Relaxed structures from a DFT study of the etch step *MoCl3 + *Cl → MoCl4(g) (the Mo is an adatom, and takes Cl from the terrace) on Mo(110) with 3.6 Cl per nm² on its terrace

They can include metastable forms and reference structures, such as a clean host or a free molecule. Learned potentials proposed many of the starting structures, and made any amorphous part.

A slab (Cl7Mo65), relaxed in r2SCAN+rVV10 with the first 32 atoms held:
72
Lattice="10.8912 0 0 -3.6304 10.2683 0 0 0 22.5" pbc="T T F"
Mo 0.908 1.284 6
Mo 3.63 1.284 6
Mo 6.353 1.284 6
Mo 9.076 1.284 6
Mo 0 3.851 6
Mo 2.723 3.851 6
Mo 5.446 3.851 6
Mo 8.168 3.851 6
Mo -0.908 6.418 6
Mo 1.815 6.418 6
Mo 4.538 6.418 6
Mo 7.261 6.418 6
Mo -1.815 8.985 6
Mo 0.908 8.985 6
Mo 3.63 8.985 6
Mo 6.353 8.985 6
Mo 0 0 8.223
Mo 2.723 0 8.223
Mo 5.446 0 8.223
Mo 8.168 0 8.223
Mo -0.908 2.567 8.223
Mo 1.815 2.567 8.223
Mo 4.538 2.567 8.223
Mo 7.261 2.567 8.223
Mo -1.815 5.134 8.223
Mo 0.908 5.134 8.223
Mo 3.63 5.134 8.223
Mo 6.353 5.134 8.223
Mo -2.723 7.701 8.223
Mo 0 7.701 8.223
Mo 2.723 7.701 8.223
Mo 5.446 7.701 8.223
Mo 3.628 1.269 10.42
Mo 5.423 3.854 10.424
Mo -0.901 6.42 10.439
Mo 1.807 6.409 10.433
Mo 7.28 6.415 10.412
Mo 0.931 8.997 10.424
Mo 0.909 1.282 10.462
Mo 6.346 1.284 10.465
Mo 9.081 1.294 10.46
Mo 2.714 3.833 10.466
Mo 8.147 3.844 10.473
Mo -0.02 3.857 10.487
Mo 4.549 6.428 10.46
Mo -1.809 8.987 10.466
Mo 3.638 8.982 10.471
Mo 6.359 8.997 10.456
Mo 8.157 7.714 12.538
Mo 5.391 0.014 12.612
Mo 10.808 0.049 12.646
Mo -0.817 2.493 12.638
Mo 4.603 2.537 12.638
Mo 1.77 2.619 12.62
Mo 0.915 5.123 12.633
Mo 6.357 5.146 12.612
Mo 3.549 5.206 12.642
Mo 0.038 7.662 12.579
Mo 5.482 7.674 12.604
Mo 2.709 7.753 12.612
Mo -0.849 10.188 12.562
Mo 4.587 10.219 12.613
Mo 7.206 2.645 12.67
Mo -1.822 5.168 12.677
Mo 4.852 4.281 14.5
Cl -2.37 9.381 14.515
Cl 8.774 3.295 14.558
Cl -0.381 6.183 14.568
Cl 3.08 9.473 14.556
Cl 3.253 2.37 14.796
Cl 6.205 6.359 14.847
Cl 2.894 5.732 15.063

A slab (Cl7Mo65), relaxed in r2SCAN+rVV10 with the first 32 atoms held:
72
Lattice="10.8912 0 0 -3.6304 10.2683 0 0 0 22.5" pbc="T T F"
Mo 0.908 1.284 6
Mo 3.63 1.284 6
Mo 6.353 1.284 6
Mo 9.076 1.284 6
Mo 0 3.851 6
Mo 2.723 3.851 6
Mo 5.446 3.851 6
Mo 8.168 3.851 6
Mo -0.908 6.418 6
Mo 1.815 6.418 6
Mo 4.538 6.418 6
Mo 7.261 6.418 6
Mo -1.815 8.985 6
Mo 0.908 8.985 6
Mo 3.63 8.985 6
Mo 6.353 8.985 6
Mo 0 0 8.223
Mo 2.723 0 8.223
Mo 5.446 0 8.223
Mo 8.168 0 8.223
Mo -0.908 2.567 8.223
Mo 1.815 2.567 8.223
Mo 4.538 2.567 8.223
Mo 7.261 2.567 8.223
Mo -1.815 5.134 8.223
Mo 0.908 5.134 8.223
Mo 3.63 5.134 8.223
Mo 6.353 5.134 8.223
Mo -2.723 7.701 8.223
Mo 0 7.701 8.223
Mo 2.723 7.701 8.223
Mo 5.446 7.701 8.223
Mo 3.628 1.268 10.427
Mo 5.429 3.854 10.429
Mo -0.906 6.423 10.426
Mo 1.804 6.433 10.443
Mo 7.281 6.415 10.404
Mo 0.915 8.992 10.406
Mo 0.907 1.278 10.458
Mo 6.34 1.29 10.475
Mo 9.053 1.295 10.495
Mo 2.711 3.83 10.454
Mo 8.154 3.848 10.477
Mo -0.017 3.852 10.479
Mo 4.555 6.435 10.453
Mo -1.807 8.986 10.466
Mo 3.629 8.994 10.466
Mo 6.362 8.991 10.454
Mo 8.165 7.699 12.523
Mo 5.42 0.001 12.614
Mo 10.832 0.062 12.643
Mo -0.808 2.49 12.634
Mo 1.777 2.627 12.633
Mo 4.538 2.578 12.641
Mo 0.886 5.116 12.59
Mo 6.375 5.135 12.595
Mo 3.543 5.209 12.625
Mo 0.042 7.665 12.592
Mo 2.662 7.717 12.623
Mo 5.435 7.734 12.604
Mo -0.84 10.212 12.562
Mo 4.616 10.182 12.621
Mo -1.827 5.185 12.658
Mo 7.11 2.613 12.788
Cl 8.833 3.384 14.539
Mo 4.834 4.362 14.485
Cl -2.343 9.376 14.506
Cl 6.905 0.65 14.564
Cl -0.303 6.168 14.579
Cl 6.306 6.351 14.826
Cl 3.261 2.467 14.857
Cl 3.032 6.38 14.864

A slab (Cl7Mo65), relaxed in r2SCAN+rVV10 with the first 32 atoms held:
72
Lattice="10.8912 0 0 -3.6304 10.2683 0 0 0 22.5" pbc="T T F"
Mo 0.908 1.284 6
Mo 3.63 1.284 6
Mo 6.353 1.284 6
Mo 9.076 1.284 6
Mo 0 3.851 6
Mo 2.723 3.851 6
Mo 5.446 3.851 6
Mo 8.168 3.851 6
Mo -0.908 6.418 6
Mo 1.815 6.418 6
Mo 4.538 6.418 6
Mo 7.261 6.418 6
Mo -1.815 8.985 6
Mo 0.908 8.985 6
Mo 3.63 8.985 6
Mo 6.353 8.985 6
Mo 0 0 8.223
Mo 2.723 0 8.223
Mo 5.446 0 8.223
Mo 8.168 0 8.223
Mo -0.908 2.567 8.223
Mo 1.815 2.567 8.223
Mo 4.538 2.567 8.223
Mo 7.261 2.567 8.223
Mo -1.815 5.134 8.223
Mo 0.908 5.134 8.223
Mo 3.63 5.134 8.223
Mo 6.353 5.134 8.223
Mo -2.723 7.701 8.223
Mo 0 7.701 8.223
Mo 2.723 7.701 8.223
Mo 5.446 7.701 8.223
Mo 3.635 1.276 10.409
Mo 5.432 3.864 10.427
Mo -0.908 6.397 10.422
Mo 1.828 6.427 10.43
Mo 7.274 6.422 10.415
Mo 0.921 8.98 10.44
Mo 3.632 8.976 10.449
Mo 0.895 1.285 10.465
Mo 6.361 1.303 10.456
Mo 9.076 1.273 10.469
Mo 0.012 3.847 10.469
Mo 2.717 3.837 10.46
Mo 8.183 3.833 10.492
Mo 4.548 6.43 10.474
Mo -1.818 8.981 10.468
Mo 6.352 8.979 10.466
Mo 2.688 0 12.538
Mo 10.883 0.012 12.631
Mo 1.843 2.549 12.609
Mo 4.591 2.526 12.639
Mo 0.872 5.127 12.596
Mo 6.407 5.082 12.634
Mo -1.831 5.197 12.601
Mo 3.545 5.174 12.644
Mo -2.621 7.669 12.572
Mo 0.074 7.68 12.572
Mo 5.389 7.748 12.613
Mo 1.799 10.219 12.56
Mo 4.603 10.238 12.613
Mo -0.845 2.494 12.717
Mo 7.157 2.617 12.681
Mo 2.739 7.709 12.671
Mo 4.863 4.28 14.512
Cl -2.361 9.344 14.541
Cl 8.416 1.584 14.556
Cl -0.561 4.336 14.555
Cl 1.35 8.701 14.568
Cl 3.304 2.345 14.823
Cl 6.153 6.421 14.781
Cl 2.873 5.715 15.054

A slab (Cl3Mo64), relaxed in r2SCAN+rVV10 with the first 32 atoms held:
67
Lattice="10.8912 0 0 -3.6304 10.2683 0 0 0 22.5" pbc="T T F"
Mo 0.908 1.284 6
Mo 3.63 1.284 6
Mo 6.353 1.284 6
Mo 9.076 1.284 6
Mo 0 3.851 6
Mo 2.723 3.851 6
Mo 5.446 3.851 6
Mo 8.168 3.851 6
Mo -0.908 6.418 6
Mo 1.815 6.418 6
Mo 4.538 6.418 6
Mo 7.261 6.418 6
Mo -1.815 8.985 6
Mo 0.908 8.985 6
Mo 3.63 8.985 6
Mo 6.353 8.985 6
Mo 0 0 8.223
Mo 2.723 0 8.223
Mo 5.446 0 8.223
Mo 8.168 0 8.223
Mo -0.908 2.567 8.223
Mo 1.815 2.567 8.223
Mo 4.538 2.567 8.223
Mo 7.261 2.567 8.223
Mo -1.815 5.134 8.223
Mo 0.908 5.134 8.223
Mo 3.63 5.134 8.223
Mo 6.353 5.134 8.223
Mo -2.723 7.701 8.223
Mo 0 7.701 8.223
Mo 2.723 7.701 8.223
Mo 5.446 7.701 8.223
Mo 3.652 1.292 10.43
Mo 6.355 1.3 10.443
Mo 9.076 1.265 10.438
Mo 5.449 3.856 10.449
Mo -0.92 6.402 10.449
Mo 1.83 6.428 10.445
Mo 7.262 6.401 10.434
Mo 0.906 1.276 10.466
Mo 8.178 3.845 10.471
Mo -0.005 3.853 10.464
Mo 2.723 3.853 10.451
Mo 4.537 6.421 10.451
Mo -1.817 8.981 10.459
Mo 0.906 8.988 10.467
Mo 3.621 8.991 10.465
Mo 6.363 8.98 10.462
Mo 2.674 0.033 12.619
Mo 5.402 0.003 12.621
Mo 10.817 0.064 12.642
Mo -0.877 2.538 12.626
Mo 1.888 2.535 12.572
Mo 4.545 2.544 12.587
Mo 7.241 2.562 12.572
Mo 0.928 5.092 12.603
Mo 3.604 5.126 12.586
Mo 6.355 5.125 12.579
Mo 9.003 5.204 12.63
Mo -2.658 7.684 12.626
Mo 0.05 7.692 12.574
Mo 2.79 7.654 12.635
Mo 5.431 7.702 12.566
Mo 4.55 10.263 12.57
Cl -0.566 4.261 14.521
Cl 1.474 8.579 14.543
Cl -2.393 9.378 14.542

A slab (Cl7Mo65), relaxed in r2SCAN+rVV10 with the first 32 atoms held:
72
Lattice="10.8912 0 0 -3.6304 10.2683 0 0 0 22.5" pbc="T T F"
Mo 0.908 1.284 6
Mo 3.63 1.284 6
Mo 6.353 1.284 6
Mo 9.076 1.284 6
Mo 0 3.851 6
Mo 2.723 3.851 6
Mo 5.446 3.851 6
Mo 8.168 3.851 6
Mo -0.908 6.418 6
Mo 1.815 6.418 6
Mo 4.538 6.418 6
Mo 7.261 6.418 6
Mo -1.815 8.985 6
Mo 0.908 8.985 6
Mo 3.63 8.985 6
Mo 6.353 8.985 6
Mo 0 0 8.223
Mo 2.723 0 8.223
Mo 5.446 0 8.223
Mo 8.168 0 8.223
Mo -0.908 2.567 8.223
Mo 1.815 2.567 8.223
Mo 4.538 2.567 8.223
Mo 7.261 2.567 8.223
Mo -1.815 5.134 8.223
Mo 0.908 5.134 8.223
Mo 3.63 5.134 8.223
Mo 6.353 5.134 8.223
Mo -2.723 7.701 8.223
Mo 0 7.701 8.223
Mo 2.723 7.701 8.223
Mo 5.446 7.701 8.223
Mo 6.355 1.298 10.432
Mo 5.449 3.847 10.44
Mo -0.002 3.86 10.406
Mo 1.822 6.388 10.45
Mo -1.823 8.978 10.408
Mo 3.623 8.992 10.414
Mo 0.901 1.277 10.471
Mo 3.63 1.282 10.464
Mo 9.084 1.286 10.452
Mo 2.718 3.836 10.458
Mo 8.165 3.867 10.463
Mo -0.899 6.41 10.48
Mo 4.547 6.429 10.465
Mo 7.258 6.422 10.483
Mo 0.89 8.993 10.45
Mo 6.36 8.988 10.463
Mo 5.49 0.004 12.617
Mo 8.154 0.032 12.576
Mo 4.587 2.48 12.65
Mo 1.733 2.627 12.569
Mo 7.186 2.58 12.573
Mo 9.947 2.577 12.599
Mo -1.718 5.04 12.608
Mo 3.659 5.136 12.601
Mo 2.72 7.732 12.587
Mo 8.113 7.728 12.627
Mo -0.035 7.808 12.559
Mo -3.578 10.193 12.608
Mo -0.93 10.265 12.606
Mo 0.916 5.105 12.729
Mo 6.378 5.101 12.69
Mo 5.415 7.736 12.685
Cl 9.631 0.902 14.507
Cl 2.963 1.638 14.518
Cl 8.017 6.029 14.538
Mo 3.132 6.47 14.624
Cl 1.595 8.572 14.708
Cl 4.75 4.525 14.783
Cl 1.116 5.221 15.209
Cl 5.103 7.792 15.19

A slab (Cl7Mo65), relaxed in r2SCAN+rVV10 with the first 32 atoms held:
72
Lattice="10.8912 0 0 -3.6304 10.2683 0 0 0 22.5" pbc="T T F"
Mo 0.908 1.284 6
Mo 3.63 1.284 6
Mo 6.353 1.284 6
Mo 9.076 1.284 6
Mo 0 3.851 6
Mo 2.723 3.851 6
Mo 5.446 3.851 6
Mo 8.168 3.851 6
Mo -0.908 6.418 6
Mo 1.815 6.418 6
Mo 4.538 6.418 6
Mo 7.261 6.418 6
Mo -1.815 8.985 6
Mo 0.908 8.985 6
Mo 3.63 8.985 6
Mo 6.353 8.985 6
Mo 0 0 8.223
Mo 2.723 0 8.223
Mo 5.446 0 8.223
Mo 8.168 0 8.223
Mo -0.908 2.567 8.223
Mo 1.815 2.567 8.223
Mo 4.538 2.567 8.223
Mo 7.261 2.567 8.223
Mo -1.815 5.134 8.223
Mo 0.908 5.134 8.223
Mo 3.63 5.134 8.223
Mo 6.353 5.134 8.223
Mo -2.723 7.701 8.223
Mo 0 7.701 8.223
Mo 2.723 7.701 8.223
Mo 5.446 7.701 8.223
Mo 8.174 3.833 10.438
Mo 0.003 3.863 10.43
Mo 2.712 3.858 10.426
Mo 0.918 8.999 10.437
Mo 3.641 8.981 10.428
Mo 6.344 8.98 10.409
Mo 0.9 1.285 10.462
Mo 3.633 1.275 10.46
Mo 6.355 1.283 10.455
Mo 9.081 1.282 10.463
Mo 5.456 3.838 10.457
Mo -0.895 6.413 10.48
Mo 1.816 6.396 10.459
Mo 4.528 6.445 10.455
Mo 7.256 6.418 10.474
Mo -1.818 8.985 10.457
Mo 5.389 0.014 12.638
Mo 8.247 0.002 12.555
Mo 4.605 2.521 12.603
Mo 1.756 2.585 12.581
Mo 7.239 2.578 12.635
Mo 9.921 2.629 12.601
Mo -1.774 5.125 12.626
Mo 3.629 5.124 12.6
Mo 6.393 5.055 12.566
Mo -0.057 7.702 12.584
Mo 2.706 7.741 12.623
Mo 8.089 7.748 12.595
Mo -3.56 10.246 12.587
Mo -0.855 10.242 12.617
Mo 0.979 5.056 12.746
Mo 5.457 7.743 12.702
Cl 1.478 0.907 14.534
Cl -1.573 6.848 14.529
Cl 8.53 1.648 14.557
Mo 3.297 6.492 14.627
Cl 4.73 4.315 14.717
Cl 2.099 8.775 14.866
Cl 1.291 5.227 15.241
Cl 5.374 7.63 15.185

A slab (Cl7Mo65), relaxed in r2SCAN+rVV10 with the first 32 atoms held:
72
Lattice="10.8912 0 0 -3.6304 10.2683 0 0 0 22.5" pbc="T T F"
Mo 0.908 1.284 6
Mo 3.63 1.284 6
Mo 6.353 1.284 6
Mo 9.076 1.284 6
Mo 0 3.851 6
Mo 2.723 3.851 6
Mo 5.446 3.851 6
Mo 8.168 3.851 6
Mo -0.908 6.418 6
Mo 1.815 6.418 6
Mo 4.538 6.418 6
Mo 7.261 6.418 6
Mo -1.815 8.985 6
Mo 0.908 8.985 6
Mo 3.63 8.985 6
Mo 6.353 8.985 6
Mo 0 0 8.223
Mo 2.723 0 8.223
Mo 5.446 0 8.223
Mo 8.168 0 8.223
Mo -0.908 2.567 8.223
Mo 1.815 2.567 8.223
Mo 4.538 2.567 8.223
Mo 7.261 2.567 8.223
Mo -1.815 5.134 8.223
Mo 0.908 5.134 8.223
Mo 3.63 5.134 8.223
Mo 6.353 5.134 8.223
Mo -2.723 7.701 8.223
Mo 0 7.701 8.223
Mo 2.723 7.701 8.223
Mo 5.446 7.701 8.223
Mo 0.906 1.261 10.407
Mo 6.356 1.288 10.418
Mo 2.724 3.851 10.424
Mo -0.893 6.403 10.398
Mo 4.529 6.441 10.407
Mo 3.621 1.277 10.493
Mo 9.069 1.288 10.452
Mo 0.008 3.842 10.451
Mo 5.439 3.861 10.472
Mo 8.168 3.858 10.453
Mo 1.827 6.42 10.474
Mo 7.271 6.415 10.466
Mo -1.807 8.982 10.482
Mo 0.906 8.982 10.479
Mo 3.622 8.996 10.459
Mo 6.355 8.982 10.475
Mo 9.999 2.498 12.545
Mo 8.064 0.075 12.601
Mo 1.798 2.547 12.62
Mo 7.289 2.567 12.621
Mo 0.802 5.141 12.647
Mo 3.639 5.139 12.639
Mo 9.073 5.106 12.609
Mo 6.324 5.181 12.575
Mo -2.636 7.65 12.6
Mo -0.009 7.673 12.599
Mo 5.432 7.719 12.569
Mo 1.847 10.255 12.61
Mo 7.22 10.257 12.577
Mo 2.712 0.043 12.69
Mo 4.586 2.577 12.663
Mo 2.79 7.658 12.683
Cl 7.615 4.287 14.529
Cl 6.915 8.553 14.498
Cl 0.528 9.227 14.529
Mo 2.656 3.873 14.639
Cl 1.744 1.498 14.887
Cl 3.47 6.307 14.882
Cl 4.702 2.696 15.164
Cl 0.549 4.944 15.15
